Relaxed structures: amorphous SiO2/HfO2 with an oxide layer of 75% In and 25% Y

Each slab has the added oxide between SiO2 below and HfO2 above. Learned potentials melted, quenched and relaxed it. DFT then relaxed only its middle, for up to 12 steps.

A slab (Hf24In6O108Si24Y2), relaxed in r2SCAN:
164
Lattice="10.5 0 0 0 10.5 0 0 0 29" pbc="T T F"
O 4.412 6.795 5.206
O 7.144 5.593 5.307
O 6.762 8.245 5.345
O 9.366 8.758 5.354
O 7.743 0.365 5.539
O 1.712 7.989 5.536
O 1.966 5.513 5.742
Si 6.051 6.814 5.721
O 9.973 4.476 5.788
Si 2.872 6.86 5.926
Si 7.913 9.271 5.934
O 7.751 3.126 6.084
Si 8.308 4.665 6.11
O 5.55 1.588 6.215
Si 0.274 8.526 6.174
Si 7.18 1.645 6.415
Si 0.908 4.649 6.647
O 0.64 10.018 6.665
O 3.124 0.401 6.766
O 1.903 3.441 7.17
Si 4.538 0.977 7.333
O 5.881 6.712 7.332
O 10.245 7.582 7.373
O 8.402 5.485 7.508
O 3.268 7.054 7.504
Si 1.796 0.036 7.636
O 7.734 9.245 7.583
O 4.245 4.676 7.708
O 7.498 1.3 7.992
O 0.429 5.288 8.08
Si 4.544 6.226 8.09
Si 3.195 3.532 8.182
Si 9.655 6.299 8.158
O 5.365 10.351 8.183
O 4.045 2.17 8.291
O 1.057 1.199 8.53
Si 6.973 10.341 8.541
O 2.264 9.379 8.681
O 4.548 6.663 9.639
O 2.759 3.991 9.665
O 9.071 6.421 9.684
O 7.359 9.853 10.027
Si 0.499 1.196 10.063
O 6.64 5.329 10.167
O 9.438 0.759 10.264
Si 2.5 9.555 10.284
O 8.907 3.818 10.383
Si 8.232 5.251 10.536
O 1.281 10.478 10.774
O 0.807 2.476 10.913
Si 5.362 6.032 10.886
Si 8.74 9.96 10.9
O 2.098 8.145 10.966
O 9.793 8.691 10.996
O 3.784 10.279 11.04
Si 3.111 3.939 11.232
O 3.6 2.441 11.598
O 4.386 4.919 11.576
Si 0.681 8.214 11.78
O 5.855 7.172 11.945
In 9.945 3.356 12.104
O 1.81 4.442 12.081
O 0.298 6.661 12.05
Si 3.659 0.968 12.218
O 8.185 5.492 12.18
O 8.223 9.896 12.426
Si 1.176 5.64 12.996
Y 8.211 7.517 13.044
O 0.883 9.109 13.133
O 2.371 0.715 13.164
O 4.949 0.863 13.219
O 8.534 2.451 13.338
In 5.055 8.28 13.501
O 2.391 6.468 13.569
O 0.029 4.832 13.883
Y 7.274 4.163 13.956
Si 2.045 9.884 14.038
In 7.955 0.56 14.055
O 3.351 8.976 14.256
O 9.886 7.436 14.433
O 6.866 8.66 14.439
O 5.502 3.192 14.456
Si 5.052 1.668 14.722
O 7.71 6.126 14.758
O 5.085 6.732 14.935
O 6.37 0.875 15.326
Hf 3.141 6.329 15.434
O 1.327 10.154 15.464
O 3.73 1.524 15.599
O 2.472 4.571 15.718
Hf 9.606 5.795 15.698
O 8.91 10.32 15.736
Hf 10.272 8.819 15.821
O 8.365 4.106 16.072
O 1.469 7.326 16.094
Hf 6.649 7.299 16.207
O 8.688 7.531 16.63
In 2.705 2.89 16.77
In 7.297 0.164 17.188
O 3.846 6.714 17.343
O 6.3 5.649 17.443
O 6.082 8.95 17.421
O 0.038 5.692 17.523
O 0.994 1.943 17.626
Hf 7.16 3.865 17.696
O 6.456 2.014 17.763
O 0.333 8.946 17.775
In 1.838 0.007 17.977
Hf 1.88 7.099 18.13
O 4.081 3.565 18.155
O 3.686 0.766 18.464
O 8.744 0.207 18.709
O 2.897 8.789 18.674
O 8.723 3.744 18.865
Hf 4.576 5.53 18.99
Hf 4.836 9.081 19.129
Hf 4.977 2.036 19.218
Hf 10.178 2.105 19.198
O 2.671 5.68 19.226
Hf 9.726 5.566 19.33
O 8.552 7.203 19.354
Hf 9.545 8.905 19.351
O 5.987 3.906 19.669
O 0.562 7.279 19.748
O 5.496 7.303 19.695
O 5.899 0.213 19.751
O 0.624 0.323 19.757
O 0.552 3.784 19.773
O 4.671 2.045 21.387
O 9.925 2.044 21.362
O 4.67 5.544 21.385
O 9.924 5.543 21.362
O 4.67 9.044 21.386
O 9.924 9.043 21.362
O 1.953 2.037 21.572
O 7.198 2.046 21.57
O 1.952 5.539 21.569
O 7.197 5.544 21.571
O 1.953 9.04 21.572
O 7.196 9.045 21.573
Hf 0.838 3.788 21.848
Hf 0.838 7.289 21.848
Hf 0.839 0.289 21.85
Hf 6.083 0.295 21.867
Hf 6.083 3.794 21.868
Hf 6.083 7.293 21.868
Hf 8.675 5.542 22.95
Hf 3.418 2.038 22.969
Hf 8.675 2.043 22.95
Hf 3.417 5.538 22.967
Hf 3.419 9.038 22.969
Hf 8.674 9.043 22.95
O 4.713 0.292 23.342
O 9.966 0.293 23.318
O 4.714 3.792 23.344
O 9.969 3.79 23.318
O 4.714 7.29 23.343
O 9.968 7.294 23.317
O 2.27 0.288 23.39
O 7.527 0.296 23.385
O 2.271 3.788 23.385
O 7.529 3.795 23.386
O 2.27 7.288 23.386
O 7.528 7.293 23.384

A slab (Hf24In6O108Si24Y2), relaxed in r2SCAN:
164
Lattice="10.5 0 0 0 10.5 0 0 0 29" pbc="T T F"
O 4.008 6.889 5.307
O 0.987 2.714 5.445
O 1.86 5.415 5.434
O 1.375 8.033 5.491
O 0.278 0.039 5.638
O 5.607 4.732 5.677
O 6.736 7.254 5.692
O 9.162 8.438 5.845
Si 2.464 6.873 5.904
O 5.872 1.86 6.028
Si 5.41 6.345 6.001
Si 0.933 4.253 6.067
Si 0.179 8.973 6.144
O 9.908 4.815 6.172
Si 1.073 1.298 6.297
O 6.916 9.828 6.291
O 2.594 0.757 6.518
Si 6.163 3.413 6.495
O 7.766 3.491 6.513
Si 7.649 8.38 6.483
Si 6.219 0.589 7.025
Si 8.824 4.387 7.313
O 2.664 7.051 7.524
O 1.383 4.031 7.596
O 5.21 6.527 7.6
O 4.829 0.07 7.721
O 0.377 8.959 7.743
O 0.527 1.597 7.827
Si 3.307 0.58 7.973
O 5.564 3.476 7.995
O 8.032 5.595 7.993
O 7.292 1.156 8.137
O 7.77 8.082 8.093
Si 3.836 6.4 8.451
O 3.392 2.081 8.595
Si 0.557 3.048 8.575
O 9.531 3.603 8.553
O 3.46 4.846 8.574
Si 4.21 3.451 8.859
O 2.446 10.055 8.935
Si 7.817 6.76 9.046
Si 0.979 9.462 9.223
Si 7.209 1.327 9.778
O 6.515 6.381 9.942
O 3.963 7.052 9.905
O 1.029 2.9 10.067
O 9.022 6.718 10.121
O 0.456 0.254 10.179
O 0.989 8.221 10.241
O 7.587 2.792 10.354
O 4.534 3.421 10.447
O 5.826 8.772 10.435
O 5.777 0.854 10.475
O 7.982 0.034 10.567
Si 5.374 7.258 10.674
Si 1.226 1.512 10.911
O 2.814 1.471 11.176
Si 6.488 10.032 11.167
Si 9.198 6.063 11.601
Si 3.616 2.82 11.652
O 9.193 4.402 11.669
Si 7.989 3.276 11.886
Si 0.919 7.936 11.877
O 2.636 4.036 12.141
O 0.214 6.412 12.056
O 5.172 6.765 12.206
O 0.523 1.81 12.32
O 2.388 7.724 12.486
O 8.078 6.63 12.601
O 10.445 9.012 12.561
O 8.291 1.953 12.711
O 6.539 9.662 12.715
In 9.611 0.336 12.756
O 6.88 4.08 12.828
O 4.501 2.324 12.889
In 3.252 5.932 12.974
Y 0.662 3.863 13.438
Hf 6.518 6.09 13.685
Hf 5.71 2.931 14.227
O 4.861 4.966 14.22
O 2.001 5.363 14.514
O 6.326 1.077 14.565
O 9.399 4.16 14.624
Hf 5.783 9.571 14.584
O 9.776 0.831 14.762
O 5.995 7.546 15.007
O 1.575 2.743 15.112
O 3.949 9.458 15.064
O 7.378 5.609 15.589
O 1.379 10.123 15.736
In 8.056 1.105 15.752
In 3.019 4.162 15.846
Si 8.479 4.415 15.875
O 4.681 2.862 15.961
O 7.391 3.144 16.08
Hf 0.784 1.359 16.252
O 6.928 9.85 16.274
Hf 2.558 8.806 16.351
O 1.194 7.339 16.691
Hf 5.963 6.46 17.009
O 9.402 4.795 17.184
O 9.504 1.295 17.307
O 4.485 5.03 17.28
O 4.49 7.992 17.453
Hf 5.741 3.135 17.744
O 1.891 4.418 17.682
O 5.067 0.98 17.81
Hf 0.638 5.905 17.847
O 2.034 1.614 17.863
Hf 5.984 9.62 18.034
O 7.034 7.75 18.058
O 6.749 4.941 18.195
O 2.595 9.56 18.235
O 7.333 2.488 18.822
Hf 3.448 0.98 18.986
O 7.502 10.165 19.088
Hf 8.911 1.209 19.212
In 8.496 4.422 19.182
In 3.365 4.837 19.174
O 2.003 6.584 19.245
Y 8.825 8.331 19.159
Hf 3.42 7.987 19.305
O 4.387 2.943 19.398
O 9.783 6.311 19.432
O 9.906 2.924 19.726
O 4.695 6.465 19.724
O 4.646 9.747 19.711
O 10.045 10.016 19.701
O 3.45 1.156 21.337
O 8.7 1.159 21.326
O 3.45 4.655 21.337
O 8.704 4.661 21.323
O 3.446 8.163 21.338
O 8.7 8.17 21.323
O 0.732 1.16 21.529
O 5.978 1.157 21.531
O 0.732 4.657 21.525
O 5.978 4.66 21.523
O 0.729 8.162 21.53
O 5.976 8.16 21.524
Hf 4.865 2.908 21.817
Hf 10.117 2.908 21.808
Hf 4.863 6.409 21.818
Hf 10.119 6.409 21.806
Hf 4.861 9.909 21.82
Hf 10.116 9.912 21.811
Hf 2.201 1.157 22.923
Hf 7.455 1.158 22.914
Hf 2.201 4.655 22.921
Hf 7.454 4.66 22.908
Hf 2.2 8.159 22.924
Hf 7.453 8.16 22.909
O 1.054 2.909 23.344
O 3.498 2.904 23.293
O 6.309 2.913 23.339
O 8.748 2.911 23.279
O 1.056 6.406 23.339
O 3.499 6.407 23.294
O 6.31 6.411 23.337
O 8.751 6.412 23.276
O 1.054 9.91 23.344
O 3.497 9.908 23.299
O 6.308 9.907 23.342
O 8.749 9.912 23.286

A slab (Hf24In6O108Si24Y2), relaxed in r2SCAN:
164
Lattice="10.5 0 0 0 10.5 0 0 0 29" pbc="T T F"
O 7.545 0.778 5.154
O 10.329 0.141 5.27
O 1.851 8.677 5.382
O 4.796 1.503 5.498
O 2.276 0.732 5.648
O 2.401 5.958 5.6
O 6.737 3.185 5.666
Si 8.825 0.057 5.882
Si 6.364 1.635 5.911
O 4.416 7.71 5.883
O 8.548 8.969 5.877
Si 2.773 7.508 6.035
Si 1.202 10.078 5.975
O 6.147 5.694 6.078
O 2.776 3.269 6.158
Si 3.366 1.736 6.265
O 0.393 4.509 6.614
Si 2.027 4.667 6.567
Si 6.69 4.343 6.778
O 9.346 6.672 6.818
Si 5.548 6.995 6.839
Si 8.456 7.984 7.143
O 8.212 4.478 7.321
O 8.913 0.657 7.414
Si 9.656 5.201 7.429
O 6.854 7.806 7.351
O 6.475 1.238 7.493
O 2.497 7.604 7.635
O 0.888 9.844 7.566
O 3.584 1.217 7.78
O 5.593 3.934 7.92
O 2.55 5.073 8.056
O 4.798 6.534 8.2
O 9.142 8.653 8.447
Si 7.773 1.135 8.476
Si 3.217 6.475 8.546
Si 0.05 9.358 8.868
O 8.238 2.573 9.045
O 10.115 5.268 8.977
Si 3.707 1.103 9.398
Si 5.441 3.479 9.484
O 5.083 1.928 9.695
O 7.581 0.146 9.752
O 0.897 8.349 9.757
O 10.142 0.086 9.939
O 4.339 4.55 9.951
O 3.634 10.112 9.964
O 2.643 2.043 10.203
O 2.999 6.669 10.167
Si 10.328 4.898 10.536
Si 8.087 3.102 10.581
O 0.718 3.538 10.61
O 6.576 3.676 10.622
Si 8.8 0.307 10.849
O 8.866 4.41 11.042
In 2.362 8.885 10.977
Si 3.7 5.472 11.062
Si 1.997 2.946 11.347
O 8.595 1.827 11.435
O 0.331 5.928 11.629
O 2.839 4.329 11.901
O 4.555 6.218 12.177
O 8.751 9.865 12.154
O 8.248 6.828 12.567
O 1.856 2.088 12.698
O 2.359 8.658 12.938
In 6.403 6.597 13.152
Hf 9.723 5.899 13.405
O 9.915 3.825 13.736
Si 9.113 10.102 13.738
In 3.933 4.846 13.848
O 8.852 1.2 14.046
O 0.178 9.792 13.988
O 5.942 4.824 14.132
O 0.439 7.22 14.195
Si 1.294 8.591 14.155
Si 2.136 1.925 14.31
Si 9.703 2.483 14.592
O 2.942 0.601 14.665
O 8.099 9.322 14.705
O 3.053 3.222 14.773
O 2.977 6.157 14.962
O 5.994 7.421 15.012
O 0.689 1.993 15.053
O 8.684 5.692 15.241
O 2.097 8.744 15.618
O 5.442 0.032 15.87
O 8.853 2.798 15.969
Hf 6.745 8.896 16.081
In 6.985 1.592 16.189
Y 6.703 5.494 16.155
O 5.909 3.27 16.35
Hf 3.415 10.358 16.485
In 9.834 4.648 16.626
Hf 2.684 6.976 16.645
In 3.871 3.369 16.75
O 2.63 1.723 17.091
O 0.937 5.971 17.086
O 7.712 0.006 17.346
O 4.157 5.48 17.332
O 4.101 8.489 17.282
O 7.307 7.563 17.447
O 8.094 4.822 17.948
O 1.188 10.213 18.045
O 0.697 3.68 18.063
O 4.433 0.264 18.401
Hf 1.145 1.712 18.523
O 4.528 3.317 18.744
O 2.247 7.235 18.822
O 9.343 1.856 19.037
Hf 0.913 5.511 19.135
Hf 8.009 0.275 19.278
Hf 4.529 5.288 19.347
O 10.132 7.146 19.285
Hf 4.518 8.829 19.295
Y 7.889 6.751 19.401
O 5.464 7.048 19.395
Hf 0.941 8.765 19.433
O 6.719 1.87 19.522
Hf 8.099 3.428 19.466
Hf 4.493 1.689 19.78
O 2.514 1.771 19.865
O 6.433 4.701 20.015
O 9.641 4.673 20.045
O 2.675 4.902 20.013
O 6.291 9.719 19.977
O 9.657 9.773 19.972
O 2.785 9.484 20.088
O 0.994 3.171 21.635
O 4.496 3.171 21.633
O 7.998 3.173 21.631
O 0.988 8.423 21.628
O 4.497 8.421 21.628
O 8.007 8.423 21.628
O 0.995 0.45 21.822
O 4.496 0.446 21.824
O 7.998 0.45 21.819
O 0.993 5.697 21.824
O 4.494 5.696 21.825
O 7.995 5.699 21.82
Hf 2.742 4.582 22.118
Hf 6.245 4.583 22.115
Hf 9.743 4.58 22.116
Hf 2.743 9.835 22.111
Hf 6.248 9.834 22.11
Hf 9.746 9.831 22.113
Hf 0.995 1.916 23.217
Hf 4.496 1.918 23.215
Hf 7.998 1.916 23.213
Hf 0.992 7.17 23.212
Hf 4.495 7.169 23.211
Hf 7.997 7.169 23.211
O 2.745 0.77 23.639
O 6.247 0.769 23.638
O 9.745 0.765 23.64
O 2.745 3.211 23.59
O 6.247 3.211 23.586
O 9.741 3.208 23.589
O 2.744 6.022 23.64
O 6.245 6.021 23.638
O 9.742 6.017 23.64
O 2.741 8.462 23.579
O 6.248 8.461 23.579
O 9.746 8.46 23.591

A slab (Hf24In6O108Si24Y2), relaxed in r2SCAN:
164
Lattice="10.5 0 0 0 10.5 0 0 0 29" pbc="T T F"
O 3.939 5.173 5.215
O 6.318 6.711 5.192
O 1.421 1.264 5.446
O 8.316 8.392 5.371
O 9.181 1.003 5.512
O 1.202 4.577 5.51
O 3.978 0.631 5.647
O 0.269 9.429 5.647
O 8.992 4.563 5.708
O 10.44 6.802 5.718
O 5.67 9.144 5.679
O 6.534 1.057 5.871
Si 5.37 5.598 5.884
Si 0.126 0.5 6.029
O 6.305 4.277 6.04
Si 6.825 8.054 5.953
Si 2.709 4.539 6.103
Si 9.786 8.22 6.077
Si 10.389 5.257 6.191
Si 5.329 0.082 6.321
Si 2.78 1.459 6.315
O 3.137 3.019 6.4
Si 7.97 1.132 6.593
Si 7.769 4.099 6.698
O 8.038 2.604 7.229
O 4.993 6.322 7.284
O 2.613 5.385 7.487
O 0.086 0.824 7.642
O 7.034 8.044 7.582
O 9.595 8.329 7.692
O 8.042 10.459 7.705
O 2.591 0.856 7.816
O 10.423 5.112 7.826
O 5.168 0.045 7.944
O 7.86 4.992 8.048
Si 3.793 6.082 8.327
Si 8.206 8.943 8.271
Si 1.27 0.757 8.743
Si 9.235 4.966 8.918
O 3.479 7.572 9.05
O 4.606 2.182 9.331
Si 4.819 0.612 9.389
O 4.202 5.242 9.601
O 0.887 9.916 9.569
O 1.419 1.938 9.845
O 9.496 3.694 9.915
O 8.17 8.811 9.873
O 3.576 10.163 9.914
O 8.96 6.167 9.966
Si 3.594 8.575 10.335
O 6.034 0.267 10.408
In 4.126 3.605 10.622
Si 0.997 9.525 11.14
O 2.219 8.447 11.263
O 4.966 8.495 11.255
Si 8.259 5.806 11.367
Si 8.508 8.7 11.45
Si 1.619 1.865 11.47
Si 9.656 3.356 11.515
O 6.845 5.034 11.47
O 10.078 8.968 11.674
Si 5.83 9.851 11.738
O 3.13 2.23 11.884
O 1.266 0.385 11.996
O 8.772 2.152 12.016
O 0.692 3.094 11.979
O 9.268 4.831 12.242
O 8.282 7.206 12.161
O 7.372 9.535 12.226
O 4.587 4.254 12.571
O 5.101 0.144 12.902
Si 6.145 4.567 12.92
In 4.684 2.053 13.372
O 6.582 3.075 13.446
In 8.38 1.788 13.998
O 6.51 5.726 13.986
Y 8.95 5.936 14.385
O 9.528 0.224 14.647
O 0.622 5.208 14.734
O 10.163 7.701 14.669
In 1.661 6.94 14.978
O 8.956 3.718 15.118
O 3.717 7.338 15.228
O 4.334 1.644 15.33
O 5.953 9.166 15.448
O 1.366 2.032 15.473
In 5.788 7.136 15.508
O 7.192 1.424 15.67
O 1.724 9.048 15.704
Hf 10.254 9.418 15.819
Hf 0.319 3.674 16.008
O 7.704 6.452 16.213
Hf 5.749 0.314 16.412
Hf 2.857 1.934 16.634
O 2.435 3.975 16.747
Hf 3.208 8.486 16.975
Y 7.679 3.036 17.059
O 9.773 2.42 17.223
O 2.269 6.59 17.223
O 3.677 0.038 17.282
O 9.822 7.935 17.404
O 5.608 2.138 17.717
O 10.218 5.002 17.668
O 4.628 5.141 17.657
Si 3.018 5.208 17.67
O 4.985 7.938 17.672
O 10.492 10.298 17.68
Hf 8.617 6.399 17.969
O 6.494 10.184 18.282
O 1.795 1.734 18.523
O 7.359 4.787 18.536
O 2.141 8.861 18.837
Hf 10.076 1.465 18.913
O 8.032 1.845 19.04
O 7.579 7.576 19.147
Hf 0.166 8.69 19.081
O 2.506 4.89 19.178
In 2.852 0.262 19.377
Hf 5.613 4.951 19.433
Hf 5.896 8.464 19.363
Hf 6.179 1.4 19.454
Hf 0.601 4.928 19.544
O 10.153 6.716 19.826
O 5.042 3.147 20.043
O 10.229 3.235 20
O 4.937 6.735 20.048
O 4.729 10.291 20.039
O 9.92 10.229 20.064
O 0.85 1.464 21.66
O 6.1 1.465 21.662
O 0.85 4.974 21.658
O 6.1 4.97 21.662
O 0.852 8.472 21.659
O 6.101 8.471 21.662
O 3.573 1.475 21.856
O 8.822 1.476 21.856
O 3.573 4.974 21.857
O 8.822 4.974 21.854
O 3.573 8.473 21.855
O 8.824 8.473 21.855
Hf 4.687 3.225 22.148
Hf 9.936 3.226 22.145
Hf 4.688 6.725 22.145
Hf 9.938 6.724 22.143
Hf 4.689 10.224 22.145
Hf 9.939 10.224 22.143
Hf 2.102 1.471 23.244
Hf 7.353 1.472 23.246
Hf 2.102 4.973 23.244
Hf 7.353 4.973 23.247
Hf 2.102 8.473 23.244
Hf 7.354 8.472 23.246
O 0.81 3.225 23.614
O 6.06 3.223 23.62
O 0.809 6.725 23.616
O 6.06 6.727 23.618
O 0.809 10.224 23.616
O 6.06 10.225 23.618
O 3.25 3.223 23.672
O 8.501 3.225 23.672
O 3.25 6.723 23.67
O 8.502 6.722 23.67
O 3.25 10.223 23.669
O 8.501 10.223 23.668

A slab (Hf24In6O108Si24Y2), relaxed in r2SCAN:
164
Lattice="10.5 0 0 0 10.5 0 0 0 29" pbc="T T F"
O 1.486 5.811 5.106
O 1.448 0.438 5.4
O 2.027 2.975 5.362
O 0.643 8.482 5.463
O 9.312 0.175 5.781
O 3.98 1.221 5.778
Si 1.259 4.335 5.82
O 6.756 0.891 5.943
O 10.128 4.132 5.859
Si 1.515 7.2 6.015
O 5.111 9.277 6.024
Si 0.287 9.986 6.022
Si 2.407 1.551 6.096
O 3.102 7.544 6.229
Si 5.26 0.381 6.348
Si 8.188 0.898 6.755
Si 4.492 8.036 6.907
O 7.865 5.227 7.036
O 8.543 2.497 7.082
Si 9.067 4.085 7.115
O 5.612 6.841 7.103
O 1.867 4.511 7.323
O 0.76 6.857 7.422
O 0.387 9.993 7.645
O 2.063 1.444 7.726
O 5.217 0.581 7.949
Si 6.961 6.324 7.901
O 8.077 10.421 8.1
Si 0.943 5.465 8.243
O 7.754 7.709 8.334
O 10.018 4.666 8.366
O 4.125 8.691 8.364
Si 0.948 0.635 8.647
Si 7.759 9.162 9.04
O 10.232 1.645 9.053
Si 4.861 9.972 9.057
O 6.634 5.444 9.216
O 1.439 5.881 9.729
O 6.293 9.452 9.669
O 8.236 3.275 9.82
O 9.025 9.101 10.044
O 1.464 0.086 10.062
Si 9.502 2.377 10.3
O 3.969 10.344 10.338
Si 7.384 4.572 10.369
O 2.274 8.219 10.745
Si 1.398 6.887 10.993
Si 2.567 9.812 10.967
O 0.179 3.165 11.107
O 6.108 3.967 11.216
O 8.329 5.491 11.248
O 8.874 1.307 11.388
O 10.378 7.281 11.485
Si 9.307 8.542 11.519
O 7.888 8.313 12.224
O 2.037 6.096 12.259
O 10.177 9.681 12.346
O 2.587 10.148 12.543
O 4.657 5.769 12.635
Si 9.553 0.651 12.7
Si 0.636 3.117 12.672
Si 5.638 4.459 12.655
O 2.259 3.088 12.838
O 0.227 1.615 13.235
In 8.978 5.678 13.15
Si 3.214 6.074 13.346
O 4.843 3.273 13.468
O 10.449 4.308 13.468
O 6.963 4.795 13.552
O 8.554 0.387 13.967
Si 3.294 3.318 14.059
O 3.274 7.49 14.14
In 7.584 8.977 14.162
In 2.068 9.259 14.243
O 8.936 7.352 14.36
O 3.086 4.901 14.483
O 5.751 9.424 15.034
O 3.239 2.276 15.273
In 6.872 4.259 15.505
O 8.933 4.988 15.678
O 0.566 9.431 15.664
O 9.847 2.458 15.771
In 9.581 0.486 15.911
Y 4.791 0.835 15.872
Y 4.715 7.697 15.876
O 1.082 6.299 16.104
In 9.934 7.537 16.101
O 3.214 9.582 16.058
O 6.495 2.392 16.184
O 6.217 6.057 16.22
O 8.296 9.342 16.274
Si 9.724 3.845 16.493
O 0.558 4.069 17.472
O 0.772 0.771 17.731
O 3.392 7.402 17.689
Hf 1.98 9.612 17.74
O 5.959 0.509 17.837
O 3.358 0.982 17.813
O 8.626 3.797 17.794
Hf 1.828 5.985 17.847
O 8.533 0.808 17.943
O 3.118 4.235 17.926
O 8.641 7.456 17.934
O 5.977 7.918 17.874
O 0.844 7.952 17.994
O 6.117 4.231 18.134
Hf 7.309 9.458 18.102
Hf 7.029 2.362 18.216
Hf 1.983 2.504 18.176
Hf 6.984 6.101 18.172
O 0.374 5.896 19.377
Hf 4.448 7.755 19.439
Hf 4.546 0.615 19.473
Hf 9.87 0.781 19.472
Hf 9.712 4.219 19.498
Hf 4.486 4.285 19.451
Hf 9.936 7.798 19.496
O 5.559 2.375 19.628
O 0.445 2.539 19.583
O 5.603 6.088 19.641
O 3.063 9.46 19.586
O 0.384 9.598 19.707
O 5.63 9.448 19.79
O 8.371 9.386 19.814
O 3.048 2.485 19.892
O 8.334 2.469 19.933
O 8.296 5.772 19.861
O 3.103 5.984 19.906
O 4.199 0.697 21.549
O 9.446 0.706 21.538
O 4.203 4.199 21.547
O 9.448 4.204 21.541
O 9.45 7.701 21.542
O 4.203 7.692 21.552
O 1.672 0.692 21.733
O 6.918 0.707 21.741
O 1.673 4.191 21.735
O 6.921 4.209 21.746
O 1.677 7.691 21.74
O 6.921 7.704 21.744
Hf 2.789 2.444 22.027
Hf 8.034 2.456 22.026
Hf 2.791 5.94 22.03
Hf 8.036 5.955 22.03
Hf 2.789 9.443 22.032
Hf 8.034 9.456 22.024
Hf 0.199 0.694 23.121
Hf 5.45 0.702 23.135
Hf 0.2 4.192 23.125
Hf 5.45 4.202 23.137
Hf 0.201 7.692 23.126
Hf 5.452 7.699 23.139
O 1.348 2.441 23.548
O 4.156 2.451 23.504
O 9.406 2.452 23.497
O 1.345 5.939 23.549
O 4.153 5.943 23.512
O 9.404 5.95 23.503
O 1.344 9.442 23.549
O 4.153 9.449 23.511
O 9.403 9.456 23.495
O 6.599 2.453 23.557
O 6.598 5.955 23.563
O 6.596 9.453 23.554

A slab (Hf24In6O108Si24Y2), relaxed in r2SCAN:
164
Lattice="10.5 0 0 0 10.5 0 0 0 29" pbc="T T F"
O 1.109 0.936 5.233
O 3.78 10.468 5.155
O 9.047 0.356 5.444
O 6.567 9.819 5.413
O 8.426 7.992 5.572
Si 2.573 0.771 5.914
Si 8.095 9.594 5.946
Si 10.237 1.318 6.068
O 10.096 2.97 6.079
O 6.473 6.124 6.07
Si 5.128 10.182 6.079
O 3.135 2.263 6.253
O 8.878 5.301 6.317
Si 7.968 6.648 6.428
O 5.051 3.951 6.598
O 5.435 1.147 6.761
Si 4.541 2.48 7.049
Si 9.962 4.317 7.041
O 4.681 8.892 6.964
Si 5.628 5.337 7.221
O 0.673 5.413 7.32
O 2.347 10.496 7.35
O 10.433 0.871 7.623
O 8.275 9.634 7.558
O 2.32 7.533 7.739
O 4.578 6.407 7.829
O 7.896 7.128 7.997
Si 3.906 7.888 7.978
Si 0.96 6.769 8.214
O 10.276 7.886 8.202
O 6.603 4.826 8.42
Si 1.273 0.52 8.454
O 9.624 3.639 8.488
Si 8.754 8.41 8.51
O 4.354 2.448 8.655
O 1.729 2.057 8.876
O 4.075 8.659 9.396
Si 3.055 2.587 9.658
O 1.205 6.205 9.713
O 1.288 10.099 9.752
Si 6.699 4.676 10.04
O 8.667 8.771 10.033
Si 9.517 3.418 10.112
O 2.853 4.126 10.166
O 9.474 1.829 10.542
O 8.202 4.281 10.485
O 5.739 3.549 10.7
Si 2.276 5.56 10.737
O 6.399 6.158 10.662
O 3.06 1.406 10.848
O 3.441 6.693 10.936
Si 3.885 8.232 10.926
Si 2.041 0.161 11.085
O 0.159 3.928 11.15
Si 9.028 8.748 11.617
O 2.856 9.328 11.679
O 5.263 8.336 11.761
Si 6.389 7.145 11.927
Si 9.748 1.09 11.982
O 0.85 0.494 12.132
O 10.45 8.206 12.07
O 8.811 10.289 12.068
Si 5.612 2.968 12.248
O 1.686 5.543 12.243
O 7.798 7.874 12.215
O 5.473 1.35 12.318
Si 0.639 4.344 12.678
O 4.211 3.664 12.761
O 6.848 3.482 13.099
O 9.512 1.996 13.27
O 1.664 3.23 13.309
O 6.112 6.405 13.325
O 10.014 4.822 13.685
Y 1.257 8.755 13.721
In 4.573 0.412 13.84
Si 3.148 3.405 13.946
Y 7.882 5.006 14.042
O 2.819 10.06 14.604
O 3.689 2.108 14.783
O 9.994 9.592 14.772
O 8.256 7.082 14.913
In 6.377 7.915 14.864
O 3.153 4.625 15.028
In 9.647 1.13 15.104
O 6.01 9.989 15.087
O 1.01 7.534 15.575
O 0.918 1.955 15.798
O 6.478 4.998 15.786
O 4.691 7.27 15.772
Hf 9.554 8.094 16.007
Hf 4.543 5.396 16.174
In 2.695 0.889 16.314
O 8.291 1.014 16.652
O 7.714 8.799 16.91
Hf 6.57 0.089 17.005
In 0.536 3.595 16.974
O 4.665 0.891 17.211
O 8.858 3.507 17.166
O 0.662 5.57 17.474
Hf 1.778 7.431 17.477
O 10.498 8.897 17.618
In 7.364 4.83 17.653
O 2.873 9.149 17.736
O 3.344 6.06 17.752
O 8.723 6.465 17.799
O 2.715 2.364 17.958
O 5.239 4.183 17.989
O 0.078 2.042 18.413
O 6.639 1.743 18.573
Hf 7.48 7.856 18.688
O 5.982 9.336 18.652
Hf 8.637 2.226 18.83
Hf 4.694 2.291 18.777
O 6.221 6.36 18.859
Hf 10.204 5.769 19.34
Hf 4.109 9.379 19.262
Hf 4.412 5.644 19.414
O 0.975 7.387 19.369
Hf 0.003 9.493 19.538
Hf 1.596 2.326 19.684
O 0.899 4.202 19.704
O 8.941 0.331 19.78
O 8.613 4.054 19.79
O 1.34 0.299 19.884
O 3.857 0.749 19.918
O 3.765 7.518 19.948
O 3.644 3.816 19.96
O 8.941 7.674 19.987
O 4.943 2.257 21.573
O 10.19 2.257 21.567
O 4.943 5.759 21.573
O 10.194 5.753 21.565
O 4.946 9.254 21.571
O 10.192 9.254 21.567
O 2.418 2.26 21.769
O 7.663 2.258 21.761
O 2.416 5.761 21.767
O 7.666 5.761 21.76
O 2.415 9.262 21.769
O 7.667 9.258 21.761
Hf 8.781 0.51 22.049
Hf 8.78 4.009 22.047
Hf 8.782 7.509 22.048
Hf 3.531 0.51 22.06
Hf 3.532 4.012 22.058
Hf 3.53 7.512 22.059
Hf 0.944 2.259 23.153
Hf 6.197 2.257 23.155
Hf 0.944 5.757 23.154
Hf 6.199 5.759 23.154
Hf 0.942 9.258 23.155
Hf 6.2 9.256 23.155
O 4.905 0.508 23.53
O 10.151 0.509 23.522
O 4.904 4.011 23.53
O 10.151 4.01 23.521
O 4.904 7.514 23.529
O 10.15 7.509 23.522
O 2.091 0.51 23.584
O 7.347 0.508 23.576
O 2.092 4.009 23.581
O 7.345 4.009 23.573
O 2.09 7.509 23.582
O 7.347 7.507 23.578
